Relaxed structures from a DFT study of interstitial O in GaN (P63mc)

They can include metastable forms and reference structures, such as a clean host or a free molecule. Learned potentials proposed many of the starting structures, and made any amorphous part.

A periodic cell (Ga150N150O, charge +1, net moment 1 μB), relaxed in HSE06:
301
Lattice="15.9242 0 0 -7.9621 13.7908 0 0 0 15.534" pbc="T T T"
Ga 0 1.839 0.001
Ga 3.184 1.839 0.002
Ga 6.365 1.835 0.003
Ga 9.551 1.835 -0.002
Ga 12.736 1.836 0.002
Ga 1.592 4.596 0.001
Ga 4.77 4.596 0.006
Ga 7.95 4.575 0.035
Ga 11.142 4.585 0.008
Ga -3.177 7.365 0.008
Ga 0 7.358 0.002
Ga 3.169 7.359 0.008
Ga 6.328 7.37 0.043
Ga -4.765 10.134 0.035
Ga -1.591 10.117 -0.002
Ga 1.586 10.117 0
Ga 4.761 10.122 0.005
Ga 7.928 10.142 0.043
Ga -6.373 12.878 0.006
Ga -3.184 12.877 0.003
Ga -0.003 12.873 0
Ga 3.178 12.875 0
Ga 6.358 12.882 0.008
N 9.552 1.838 1.949
N -1.591 4.596 1.947
N 9.552 7.356 1.938
N -1.593 10.115 1.949
N -0.001 1.838 1.952
N 3.184 1.839 1.953
N 6.368 1.839 1.954
N 12.737 1.839 1.951
N 1.592 4.597 1.952
N 4.775 4.598 1.956
N 7.958 4.592 1.973
N 11.145 4.6 1.951
N -3.188 7.355 1.951
N -0.001 7.357 1.951
N 3.179 7.358 1.957
N 6.357 7.362 1.981
N -4.775 10.119 1.974
N 1.588 10.115 1.951
N 4.769 10.118 1.956
N 7.95 10.12 1.981
N -6.372 12.872 1.956
N -3.186 12.873 1.954
N -0.003 12.873 1.952
N 3.181 12.873 1.951
N 6.364 12.875 1.957
Ga 1.592 0.922 2.591
Ga 4.776 0.92 2.592
Ga 7.96 0.919 2.589
Ga 11.144 0.919 2.588
Ga 14.331 0.922 2.59
Ga 0.002 3.676 2.587
Ga 3.182 3.676 2.591
Ga 6.361 3.673 2.597
Ga 9.553 3.671 2.59
Ga 12.744 3.676 2.582
Ga -1.589 6.432 2.582
Ga 1.589 6.435 2.59
Ga 4.765 6.433 2.6
Ga 7.958 6.437 2.59
Ga 11.142 6.438 2.587
Ga -3.18 9.198 2.59
Ga -0.001 9.196 2.588
Ga 3.178 9.197 2.592
Ga 6.355 9.202 2.607
Ga 9.551 9.196 2.59
Ga -4.778 11.961 2.598
Ga -1.593 11.954 2.589
Ga 1.589 11.954 2.588
Ga 4.771 11.956 2.592
Ga 7.958 11.964 2.6
N 1.594 0.919 4.542
N 4.778 0.919 4.544
N 7.961 0.919 4.542
N 11.146 0.919 4.54
N 14.333 0.919 4.54
N 0.003 3.675 4.538
N 3.186 3.676 4.542
N 6.366 3.675 4.546
N 9.554 3.672 4.536
N 12.746 3.673 4.53
N -1.585 6.432 4.53
N 1.594 6.434 4.54
N 4.773 6.433 4.548
N 7.963 6.437 4.546
N 11.148 6.435 4.541
N -3.18 9.197 4.536
N 0 9.194 4.54
N 3.183 9.195 4.544
N 9.554 9.192 4.546
N -4.777 11.956 4.546
N -1.593 11.952 4.542
N 1.591 11.952 4.541
N 4.775 11.953 4.544
N 7.962 11.957 4.548
N 6.363 9.197 4.552
Ga 0.002 1.838 5.175
Ga 3.185 1.838 5.178
Ga 6.369 1.836 5.18
Ga 9.554 1.834 5.177
Ga 12.741 1.834 5.172
Ga -1.588 4.594 5.168
Ga 1.594 4.595 5.175
Ga 4.775 4.594 5.182
Ga 7.961 4.59 5.167
Ga 11.151 4.582 5.153
Ga -3.17 7.358 5.153
Ga 0.004 7.356 5.172
Ga 3.182 7.356 5.179
Ga 6.362 7.357 5.171
Ga 9.555 7.354 5.175
Ga -4.772 10.117 5.167
Ga -1.589 10.116 5.177
Ga 1.591 10.115 5.177
Ga 4.771 10.117 5.183
Ga 7.957 10.118 5.171
Ga -6.369 12.874 5.182
Ga -3.183 12.873 5.18
Ga 0 12.871 5.177
Ga 3.183 12.871 5.177
Ga 6.367 12.873 5.179
N 0.004 1.835 7.128
N 3.187 1.837 7.131
N 6.371 1.837 7.133
N 9.555 1.836 7.13
N 12.743 1.829 7.124
N -1.585 4.592 7.121
N 1.597 4.595 7.128
N 4.78 4.595 7.134
N 7.963 4.586 7.121
N 11.156 4.567 7.099
N 9.564 7.349 7.149
N -3.155 7.361 7.099
N 0.01 7.356 7.124
N 3.187 7.356 7.131
N 6.363 7.358 7.125
N -4.768 10.117 7.121
N -1.59 10.114 7.13
N 1.593 10.114 7.13
N 4.776 10.114 7.135
N 7.956 10.117 7.125
N -6.367 12.869 7.134
N -3.183 12.871 7.133
N 0 12.871 7.13
N 3.184 12.87 7.13
N 6.369 12.869 7.131
Ga 7.937 6.419 7.723
Ga 11.203 6.403 7.675
Ga 9.556 9.223 7.723
Ga 1.596 0.918 7.766
Ga 4.778 0.918 7.766
Ga 7.963 0.917 7.765
Ga 11.149 0.917 7.762
Ga 14.337 0.916 7.76
Ga 0.007 3.673 7.761
Ga 3.187 3.675 7.766
Ga 6.369 3.672 7.767
Ga 9.558 3.672 7.757
Ga 12.754 3.663 7.752
Ga -1.573 6.43 7.752
Ga 1.598 6.433 7.76
Ga 4.772 6.434 7.764
Ga -3.179 9.193 7.756
Ga 0.003 9.193 7.762
Ga 3.183 9.195 7.766
Ga 6.366 9.196 7.765
Ga -4.773 11.955 7.767
Ga -1.59 11.952 7.765
Ga 1.592 11.952 7.764
Ga 4.775 11.953 7.766
Ga 7.961 11.957 7.765
N 11.231 6.387 9.614
N 1.598 0.914 9.719
N 4.78 0.918 9.719
N 7.964 0.92 9.719
N 11.147 0.92 9.717
N 14.34 0.913 9.712
N 0.012 3.67 9.714
N 3.192 3.675 9.719
N 6.378 3.682 9.724
N 9.559 3.683 9.718
N 12.76 3.66 9.706
N -1.568 6.426 9.706
N 1.602 6.431 9.712
N 4.781 6.435 9.718
N 7.956 6.434 9.699
N -3.187 9.186 9.718
N 0 9.193 9.717
N 3.183 9.195 9.719
N 6.369 9.194 9.724
N 9.553 9.2 9.699
N -4.777 11.943 9.724
N -1.592 11.949 9.719
N 7.964 11.949 9.718
N 1.591 11.953 9.717
N 4.776 11.953 9.719
Ga 9.616 7.319 9.971
Ga 12.748 1.825 10.345
Ga -1.577 4.588 10.345
Ga 11.171 4.572 10.326
Ga -3.152 7.346 10.326
Ga 0.016 7.354 10.345
Ga 3.184 7.356 10.35
Ga 6.368 12.871 10.35
Ga 0.006 1.833 10.351
Ga 3.188 1.837 10.354
Ga 6.372 1.837 10.351
Ga 9.556 1.837 10.352
Ga 1.6 4.594 10.351
Ga 4.779 4.597 10.355
Ga 7.969 4.599 10.355
Ga 6.361 7.361 10.356
Ga -4.776 10.106 10.355
Ga -1.591 10.112 10.352
Ga 1.59 10.116 10.353
Ga 4.77 10.117 10.356
Ga 7.952 10.118 10.356
Ga -6.369 12.87 10.355
Ga -3.183 12.87 10.351
Ga 0 12.871 10.353
Ga 3.181 12.872 10.353
O 10.058 7.063 11.854
N 0.004 1.834 12.306
N 3.188 1.837 12.307
N 6.369 1.835 12.305
N 9.55 1.848 12.307
N 12.746 1.812 12.298
N 11.195 4.526 12.291
N -1.577 4.587 12.304
N 1.599 4.596 12.306
N 4.775 4.598 12.312
N 7.958 4.608 12.317
N -3.099 7.349 12.291
N 0.026 7.362 12.298
N 3.159 7.365 12.302
N 6.28 7.37 12.312
N -4.789 10.111 12.317
N -1.603 10.112 12.307
N 1.582 10.121 12.306
N 4.757 10.125 12.31
N 7.904 10.182 12.312
N -6.372 12.872 12.312
N -3.182 12.873 12.305
N -0.005 12.874 12.306
N 3.173 12.876 12.306
N 6.348 12.888 12.302
N 9.123 7.604 12.633
Ga 1.597 0.923 12.945
Ga 4.777 0.919 12.944
Ga 7.962 0.918 12.944
Ga 11.142 0.919 12.941
Ga 14.335 0.919 12.945
Ga 12.784 3.619 12.942
Ga 0.016 3.668 12.942
Ga 3.184 3.671 12.945
Ga 6.355 3.657 12.948
Ga -1.52 6.425 12.942
Ga 1.594 6.432 12.945
Ga -0.002 9.198 12.941
Ga 3.169 9.201 12.945
Ga -4.767 11.975 12.948
Ga -1.592 11.952 12.944
Ga 1.586 11.956 12.944
Ga 4.763 11.962 12.945
Ga 9.559 3.679 12.951
Ga 11.436 6.268 12.985
Ga 4.712 6.435 12.952
Ga -3.185 9.189 12.951
Ga 6.336 9.213 12.958
Ga 7.93 12.009 12.952
Ga 7.718 6.356 13.059
Ga 9.502 9.444 13.059
N 1.592 0.921 14.897
N 4.775 0.92 14.896
N 7.959 0.921 14.896
N 11.144 0.924 14.894
N 14.33 0.926 14.897
N 0.001 3.676 14.894
N 3.183 3.677 14.897
N 6.364 3.675 14.9
N 9.548 3.684 14.9
N 12.739 3.679 14.894
N -1.594 6.435 14.894
N 1.586 6.434 14.897
N 4.76 6.437 14.905
N 11.139 6.44 14.867
N -3.194 9.195 14.9
N -0.005 9.194 14.894
N 3.176 9.195 14.898
N 6.361 9.199 14.91
N -4.778 11.958 14.9
N -1.596 11.953 14.896
N 1.588 11.955 14.896
N 4.771 11.958 14.898
N 7.952 11.966 14.905
N 7.912 6.421 14.968
N 9.542 9.244 14.968
Ga -1.588 4.594 15.532
Ga 9.531 7.368 15.517

A periodic cell (Ga150N150O), relaxed in HSE06:
301
Lattice="15.9242 0 0 -7.9621 13.7908 0 0 0 15.534" pbc="T T T"
Ga -0.006 1.841 -0.001
Ga 3.178 1.844 0.002
Ga 6.367 1.84 0
Ga 9.554 1.842 -0.001
Ga 12.736 1.84 -0.001
Ga 1.593 4.591 0.001
Ga 4.777 4.596 0
Ga 7.961 4.597 0
Ga 11.143 4.595 -0.001
Ga -3.194 7.342 0.029
Ga 0.008 7.336 0.024
Ga 3.19 7.352 -0.001
Ga 6.37 7.354 0
Ga 9.551 7.356 0
Ga -4.807 10.123 0.037
Ga 1.613 10.115 0.024
Ga 4.782 10.115 0.001
Ga 7.953 10.116 0.002
Ga -6.38 12.877 -0.001
Ga -3.209 12.891 0.037
Ga 0.006 12.885 0.029
Ga 6.364 12.874 -0.001
N -1.595 4.592 1.949
N -1.593 10.113 1.945
N 3.188 12.876 1.949
N -0.005 1.84 1.952
N 3.179 1.841 1.954
N 6.367 1.841 1.953
N 9.554 1.841 1.953
N 12.736 1.84 1.952
N 1.591 4.592 1.952
N 4.776 4.596 1.953
N 7.961 4.597 1.953
N 11.144 4.596 1.953
N -3.19 7.346 1.973
N 0.001 7.344 1.97
N 3.188 7.353 1.95
N 6.369 7.356 1.953
N 9.551 7.355 1.953
N -4.793 10.121 1.98
N 1.602 10.117 1.97
N 4.78 10.116 1.952
N 7.957 10.116 1.954
N -6.38 12.877 1.953
N -3.2 12.88 1.98
N 0.005 12.879 1.973
N 6.366 12.874 1.952
Ga 1.587 0.923 2.59
Ga 4.773 0.93 2.595
Ga 7.961 0.928 2.593
Ga 11.145 0.921 2.589
Ga 14.328 0.921 2.589
Ga -0.003 3.677 2.588
Ga 3.184 3.678 2.59
Ga 6.369 3.679 2.589
Ga 9.553 3.678 2.59
Ga 12.736 3.677 2.589
Ga -1.596 6.426 2.589
Ga 1.6 6.429 2.586
Ga 4.779 6.434 2.589
Ga 7.96 6.435 2.589
Ga 11.138 6.432 2.593
Ga -3.186 9.197 2.579
Ga -0.003 9.195 2.578
Ga 3.194 9.19 2.586
Ga 6.368 9.194 2.59
Ga 9.543 9.192 2.595
Ga -4.793 11.96 2.599
Ga -1.596 11.951 2.579
Ga 1.599 11.959 2.589
Ga 4.776 11.954 2.588
Ga 7.956 11.954 2.59
N 1.588 0.922 4.543
N 4.775 0.929 4.544
N 7.961 0.928 4.542
N 11.145 0.921 4.542
N 14.329 0.921 4.542
N -0.002 3.678 4.542
N 3.185 3.678 4.542
N 6.369 3.679 4.543
N 9.553 3.678 4.543
N 12.736 3.677 4.542
N -1.598 6.426 4.534
N 1.603 6.428 4.533
N 4.779 6.434 4.542
N 7.96 6.435 4.543
N 11.138 6.432 4.542
N -3.19 9.193 4.538
N 0.002 9.192 4.536
N 3.196 9.188 4.533
N 6.369 9.193 4.542
N 9.544 9.19 4.544
N -4.789 11.958 4.544
N -1.595 11.956 4.538
N 1.598 11.961 4.534
N 4.776 11.953 4.542
N 7.957 11.953 4.543
Ga 0.002 7.337 5.142
Ga 1.608 10.119 5.142
Ga -0.004 1.84 5.179
Ga 3.18 1.842 5.18
Ga 6.368 1.843 5.181
Ga 9.554 1.841 5.18
Ga 12.737 1.84 5.179
Ga -1.595 4.593 5.18
Ga 1.593 4.594 5.177
Ga 4.777 4.597 5.178
Ga 7.961 4.597 5.179
Ga 11.144 4.595 5.18
Ga -3.188 7.347 5.158
Ga 3.187 7.353 5.176
Ga 6.369 7.355 5.178
Ga 9.55 7.353 5.181
Ga -4.789 10.117 5.159
Ga -1.595 10.114 5.158
Ga 4.779 10.114 5.177
Ga 7.957 10.115 5.18
Ga -6.378 12.876 5.181
Ga -3.194 12.879 5.159
Ga 0.005 12.878 5.158
Ga 3.186 12.875 5.18
Ga 6.366 12.873 5.179
N -0.004 1.84 7.132
N 3.18 1.84 7.132
N 6.369 1.839 7.133
N 9.554 1.841 7.133
N 12.736 1.84 7.132
N -1.595 4.595 7.133
N 1.593 4.591 7.129
N 4.777 4.596 7.131
N 7.961 4.597 7.132
N 11.145 4.596 7.133
N -3.188 7.34 7.108
N 0.005 7.319 7.082
N 3.185 7.354 7.128
N 6.37 7.355 7.131
N 9.554 7.355 7.133
N -4.797 10.122 7.108
N -1.592 10.112 7.125
N 1.625 10.126 7.082
N 4.782 10.115 7.129
N 7.958 10.116 7.132
N -6.377 12.875 7.133
N -3.202 12.883 7.108
N 0.011 12.881 7.108
N 3.184 12.874 7.133
N 6.366 12.874 7.132
Ga 0.055 9.161 7.643
Ga -3.222 9.177 7.696
Ga -1.596 11.992 7.696
Ga 1.587 0.922 7.768
Ga 4.772 0.925 7.765
Ga 7.963 0.922 7.768
Ga 11.146 0.92 7.769
Ga 14.328 0.921 7.767
Ga -0.002 3.678 7.767
Ga 3.184 3.678 7.767
Ga 6.369 3.678 7.768
Ga 9.553 3.678 7.769
Ga 12.738 3.678 7.769
Ga -1.59 6.437 7.758
Ga 1.595 6.429 7.763
Ga 4.777 6.435 7.767
Ga 7.961 6.435 7.768
Ga 11.145 6.433 7.768
Ga 3.192 9.194 7.763
Ga 6.369 9.193 7.767
Ga 9.546 9.195 7.765
Ga 1.592 11.949 7.758
Ga -4.784 11.955 7.759
Ga 4.775 11.953 7.767
Ga 7.957 11.954 7.768
N 0.084 9.145 9.549
N 1.587 0.922 9.721
N 4.773 0.921 9.717
N 7.959 0.912 9.723
N 11.143 0.917 9.722
N 14.327 0.921 9.72
N -0.004 3.681 9.721
N 3.186 3.677 9.719
N 6.37 3.676 9.721
N 9.554 3.677 9.722
N 12.739 3.681 9.722
N -1.59 6.449 9.717
N 1.596 6.429 9.716
N 4.78 6.433 9.719
N 7.964 6.435 9.721
N 11.152 6.441 9.723
N -3.221 9.188 9.651
N 3.192 9.193 9.716
N 6.37 9.193 9.719
N 9.551 9.196 9.717
N 1.581 11.943 9.717
N -4.782 11.954 9.716
N -1.605 11.985 9.651
N 4.772 11.953 9.721
N 7.957 11.954 9.721
Ga -1.561 10.095 9.911
Ga 0.007 7.373 10.346
Ga 1.58 10.097 10.346
Ga -0.006 1.842 10.356
Ga 3.181 1.84 10.354
Ga 6.367 1.836 10.355
Ga 9.551 1.836 10.355
Ga 12.735 1.84 10.356
Ga -1.593 4.607 10.355
Ga 1.593 4.596 10.354
Ga 4.777 4.596 10.355
Ga 7.962 4.597 10.356
Ga 11.147 4.6 10.355
Ga -3.179 7.373 10.356
Ga 3.186 7.354 10.353
Ga 6.37 7.355 10.355
Ga 9.555 7.357 10.355
Ga -4.782 10.117 10.351
Ga 4.778 10.112 10.354
Ga 7.958 10.115 10.354
Ga -6.375 12.874 10.357
Ga -3.191 12.872 10.351
Ga -0.013 12.856 10.356
Ga 3.175 12.866 10.355
Ga 6.363 12.874 10.356
O -1.053 9.801 11.628
N -0.008 1.842 12.308
N 3.173 1.847 12.306
N 6.366 1.839 12.31
N 9.551 1.839 12.308
N 12.734 1.841 12.309
N -1.597 4.607 12.31
N 1.595 4.585 12.306
N 4.779 4.594 12.308
N 7.962 4.597 12.309
N 11.145 4.599 12.308
N 0.027 7.324 12.315
N 3.193 7.35 12.309
N -3.188 7.374 12.314
N 6.372 7.355 12.308
N 9.552 7.357 12.31
N -4.817 10.117 12.306
N 1.633 10.104 12.315
N 4.789 10.116 12.306
N 7.949 10.119 12.306
N -6.378 12.876 12.31
N -3.209 12.903 12.306
N -0.019 12.863 12.314
N 3.173 12.87 12.31
N 6.362 12.876 12.308
N -1.727 10.19 12.831
Ga 1.584 0.924 12.944
Ga 4.76 0.941 12.947
Ga 7.962 0.922 12.945
Ga 11.143 0.918 12.943
Ga 14.326 0.922 12.944
Ga -0.005 3.681 12.942
Ga 3.185 3.678 12.945
Ga 6.371 3.678 12.945
Ga 9.553 3.678 12.944
Ga 12.738 3.681 12.943
Ga -1.588 6.449 12.949
Ga 1.61 6.412 12.948
Ga 4.783 6.432 12.943
Ga 7.962 6.434 12.945
Ga 11.144 6.434 12.945
Ga 3.214 9.19 12.948
Ga 6.369 9.193 12.945
Ga 9.527 9.197 12.947
Ga 1.583 11.941 12.949
Ga -4.786 11.956 12.95
Ga 4.771 11.954 12.942
Ga 7.954 11.956 12.944
Ga 0.116 9.126 13.018
Ga -3.301 9.167 13.046
Ga -1.628 12.065 13.046
N 1.587 0.924 14.897
N 4.768 0.929 14.902
N 7.962 0.924 14.899
N 11.144 0.921 14.896
N 14.327 0.921 14.897
N -0.003 3.679 14.896
N 3.185 3.679 14.897
N 6.369 3.678 14.898
N 9.552 3.678 14.897
N 12.736 3.678 14.896
N -1.595 6.441 14.906
N 1.6 6.426 14.903
N 4.781 6.433 14.897
N 7.961 6.435 14.898
N 11.143 6.432 14.899
N 3.196 9.191 14.903
N 6.369 9.192 14.897
N 9.541 9.196 14.902
N -4.784 11.955 14.907
N 1.586 11.951 14.906
N 4.774 11.953 14.896
N 7.955 11.954 14.897
N -3.235 9.181 14.984
N 0.038 9.171 14.958
N -1.607 12.001 14.984
Ga -1.595 4.597 15.531
Ga -1.591 10.112 15.501
Ga 3.183 12.873 15.531

A periodic cell (Ga150N150O, charge -2), relaxed in HSE06:
301
Lattice="15.9242 0 0 -7.9621 13.7908 0 0 0 15.534" pbc="T T T"
Ga 9.554 1.839 0
Ga 7.975 4.597 0.003
Ga 11.133 4.597 0.003
Ga -3.192 7.367 0.003
Ga 6.376 7.367 0.003
Ga 9.554 7.356 0.005
Ga -4.771 10.103 0.003
Ga -1.592 10.114 0
Ga 4.776 10.114 0
Ga 7.955 10.103 0.003
Ga -1.663 4.638 0.05
Ga 4.847 4.638 0.05
Ga -6.37 12.791 0.05
N -0.002 1.838 1.951
N 3.186 1.838 1.951
N 6.372 1.841 1.953
N 9.554 1.841 1.956
N 12.737 1.841 1.953
N -1.629 4.619 2.005
N 1.592 4.6 1.951
N 4.813 4.619 2.005
N 7.971 4.601 1.96
N 11.138 4.601 1.96
N -3.192 7.362 1.96
N -0.003 7.357 1.953
N 3.187 7.357 1.953
N 6.376 7.362 1.96
N 9.554 7.356 1.962
N -4.776 10.105 1.96
N -1.594 10.113 1.956
N 1.592 10.115 1.953
N 4.778 10.113 1.956
N 7.96 10.104 1.96
N -6.37 12.83 2.005
N -3.186 12.869 1.953
N 0.001 12.871 1.953
N 3.183 12.871 1.953
N 6.37 12.869 1.953
Ga 1.592 0.913 2.556
Ga 4.768 0.925 2.574
Ga 7.959 0.921 2.584
Ga 11.149 0.921 2.584
Ga 14.34 0.925 2.574
Ga -0.006 3.682 2.556
Ga 3.19 3.682 2.556
Ga 6.383 3.677 2.602
Ga 9.554 3.678 2.595
Ga 12.726 3.677 2.602
Ga -1.598 6.448 2.602
Ga 1.592 6.426 2.574
Ga 4.783 6.448 2.602
Ga 7.962 6.437 2.595
Ga 11.146 6.437 2.595
Ga -3.185 9.194 2.595
Ga 0 9.192 2.584
Ga 3.184 9.192 2.584
Ga 6.37 9.194 2.595
Ga 9.554 9.194 2.595
Ga -4.77 11.942 2.602
Ga 7.954 11.942 2.602
Ga -1.595 11.954 2.584
Ga 1.592 11.953 2.587
Ga 4.779 11.954 2.584
N 1.592 0.915 4.527
N 4.783 0.917 4.535
N 7.965 0.918 4.539
N 11.143 0.918 4.539
N 14.325 0.917 4.535
N -0.005 3.681 4.527
N 3.189 3.681 4.527
N 9.554 3.678 4.55
N 1.592 6.443 4.535
N -3.185 9.194 4.55
N 0 9.198 4.539
N 3.184 9.198 4.539
N 6.369 9.194 4.55
N -1.59 11.951 4.539
N 1.592 11.953 4.541
N 4.774 11.951 4.539
N 6.379 3.676 4.552
N 12.729 3.676 4.552
N -1.596 6.446 4.552
N 4.78 6.446 4.552
N 7.962 6.437 4.551
N 11.146 6.437 4.551
N 9.554 9.194 4.551
N -4.771 11.945 4.552
N 7.955 11.945 4.552
Ga 0.001 1.84 5.153
Ga 3.183 1.84 5.153
Ga 6.371 1.838 5.173
Ga 9.554 1.838 5.179
Ga 12.737 1.838 5.173
Ga -1.592 4.597 5.166
Ga 1.592 4.596 5.153
Ga 4.777 4.597 5.166
Ga 7.963 4.597 5.189
Ga 11.145 4.597 5.189
Ga -3.186 7.357 5.189
Ga 0 7.358 5.173
Ga 3.184 7.358 5.173
Ga 6.37 7.357 5.189
Ga 9.554 7.356 5.187
Ga -4.777 10.113 5.189
Ga -1.592 10.114 5.179
Ga 1.592 10.114 5.176
Ga 4.776 10.114 5.179
Ga 7.961 10.113 5.189
Ga -6.37 12.872 5.166
Ga -3.183 12.871 5.173
Ga 0 12.872 5.176
Ga 3.184 12.872 5.176
Ga 6.367 12.872 5.173
N -0.005 1.837 7.105
N 3.189 1.837 7.105
N 6.377 1.842 7.121
N 9.554 1.84 7.131
N 12.731 1.842 7.121
N -1.598 4.601 7.117
N 1.592 4.603 7.105
N 4.782 4.601 7.117
N 7.963 4.599 7.14
N 11.145 4.599 7.14
N -3.187 7.356 7.14
N -0.006 7.361 7.121
N 3.19 7.361 7.121
N 6.371 7.356 7.14
N 9.554 7.356 7.139
N -4.778 10.112 7.14
N -1.593 10.114 7.131
N 1.592 10.115 7.129
N 4.777 10.114 7.131
N 7.962 10.112 7.14
N -6.37 12.866 7.117
N -3.183 12.864 7.121
N 0 12.872 7.129
N 3.184 12.872 7.129
N 6.367 12.864 7.121
Ga 1.592 0.92 7.744
Ga 4.783 0.917 7.744
Ga 14.326 0.917 7.744
Ga -0.001 3.678 7.744
Ga 3.185 3.678 7.744
Ga 1.592 6.443 7.744
Ga 7.961 0.921 7.769
Ga 11.147 0.921 7.769
Ga 6.364 3.679 7.77
Ga 9.554 3.678 7.776
Ga 12.744 3.679 7.77
Ga -1.591 6.431 7.77
Ga 4.775 6.431 7.77
Ga 7.961 6.436 7.778
Ga 11.147 6.436 7.778
Ga -3.185 9.195 7.776
Ga -0.001 9.194 7.769
Ga 3.185 9.194 7.769
Ga 6.369 9.195 7.776
Ga 9.554 9.195 7.778
Ga -4.781 11.957 7.77
Ga -1.594 11.953 7.769
Ga 1.592 11.953 7.768
Ga 4.778 11.953 7.769
Ga 7.965 11.957 7.77
N 1.592 0.919 9.678
N 4.804 0.904 9.676
N 7.966 0.919 9.718
N 11.142 0.919 9.718
N 14.304 0.904 9.676
N -0.001 3.679 9.678
N 3.185 3.679 9.678
N 6.365 3.679 9.72
N 9.554 3.679 9.727
N 12.744 3.679 9.72
N -1.591 6.432 9.72
N 4.775 6.432 9.72
N 7.962 6.436 9.728
N 11.146 6.436 9.728
N 1.592 6.467 9.676
N -3.186 9.194 9.727
N -0.002 9.199 9.718
N 3.186 9.199 9.718
N 6.37 9.194 9.727
N 9.554 9.194 9.728
N -1.589 11.949 9.718
N 4.773 11.949 9.718
N -4.781 11.956 9.72
N 1.592 11.953 9.72
N 7.965 11.956 9.72
Ga -0.018 1.829 10.314
Ga 3.202 1.829 10.314
Ga 1.592 4.618 10.314
Ga 6.367 1.838 10.355
Ga 9.554 1.838 10.361
Ga 12.741 1.838 10.355
Ga -1.571 4.585 10.378
Ga 4.755 4.585 10.378
Ga 7.954 4.594 10.365
Ga 11.154 4.594 10.365
Ga -3.179 7.351 10.365
Ga 0.002 7.354 10.355
Ga 3.182 7.354 10.355
Ga 6.363 7.351 10.365
Ga 9.554 7.356 10.366
Ga -4.779 10.122 10.365
Ga -1.592 10.114 10.361
Ga 1.592 10.113 10.358
Ga 4.776 10.114 10.361
Ga 7.963 10.122 10.365
Ga -6.37 12.898 10.378
Ga -3.185 12.875 10.355
Ga -0.001 12.873 10.358
Ga 3.185 12.873 10.358
Ga 6.369 12.875 10.355
N -0.111 1.776 12.196
N 3.295 1.776 12.196
N 1.592 4.725 12.196
N 6.399 1.839 12.305
N 9.554 1.84 12.311
N 12.709 1.839 12.305
N -1.573 4.586 12.321
N 4.757 4.586 12.321
N 7.959 4.597 12.314
N 11.149 4.597 12.314
N -3.184 7.354 12.314
N -0.015 7.382 12.305
N 3.199 7.382 12.305
N 6.368 7.354 12.314
N 9.554 7.356 12.317
N -4.779 10.116 12.314
N -1.593 10.114 12.311
N 1.592 10.117 12.311
N 4.777 10.114 12.311
N 7.963 10.116 12.314
N -3.17 12.846 12.305
N 6.354 12.846 12.305
N -6.37 12.895 12.321
N 0.003 12.87 12.311
N 3.182 12.87 12.311
Ga 4.797 0.908 12.92
Ga 7.967 0.922 12.948
Ga 11.142 0.922 12.948
Ga 14.311 0.908 12.92
Ga 6.346 3.679 12.949
Ga 9.554 3.679 12.945
Ga 12.762 3.679 12.949
Ga -1.582 6.416 12.949
Ga 4.766 6.416 12.949
Ga 7.958 6.434 12.949
Ga 11.15 6.434 12.949
Ga 1.592 6.46 12.92
Ga -3.186 9.194 12.945
Ga -0.004 9.198 12.948
Ga 3.188 9.198 12.948
Ga 6.37 9.194 12.945
Ga 9.554 9.198 12.949
Ga -1.592 11.947 12.948
Ga 4.776 11.947 12.948
Ga -4.79 11.972 12.949
Ga 1.592 11.953 12.946
Ga 7.974 11.972 12.949
Ga 1.592 1.035 12.986
Ga 0.099 3.62 12.986
Ga 3.084 3.62 12.986
O 1.592 2.759 13.74
N 4.773 0.922 14.884
N 7.962 0.92 14.903
N 11.146 0.92 14.903
N 14.335 0.922 14.884
N 6.404 3.684 14.905
N 9.554 3.676 14.899
N 12.704 3.684 14.905
N 1.592 6.432 14.884
N 7.966 6.439 14.905
N 11.142 6.439 14.905
N -1.615 6.463 14.905
N 4.799 6.463 14.905
N -3.183 9.196 14.899
N 0 9.195 14.903
N 3.184 9.195 14.903
N 6.367 9.196 14.899
N 9.554 9.189 14.905
N -4.765 11.92 14.905
N 7.949 11.92 14.905
N -1.592 11.953 14.903
N 1.592 11.953 14.901
N 4.776 11.953 14.903
N 1.592 0.764 15.019
N -0.135 3.756 15.019
N 3.319 3.756 15.019
Ga 6.354 1.845 15.526
Ga 12.754 1.845 15.525
Ga 0.046 1.866 15.488
Ga 3.138 1.866 15.488
Ga 1.592 4.544 15.488
Ga 0.003 7.34 15.525
Ga 3.181 7.34 15.526
Ga 1.592 10.111 15.532
Ga -3.197 12.882 15.525
Ga -0.003 12.873 15.532
Ga 3.187 12.873 15.532
Ga 6.381 12.882 15.525
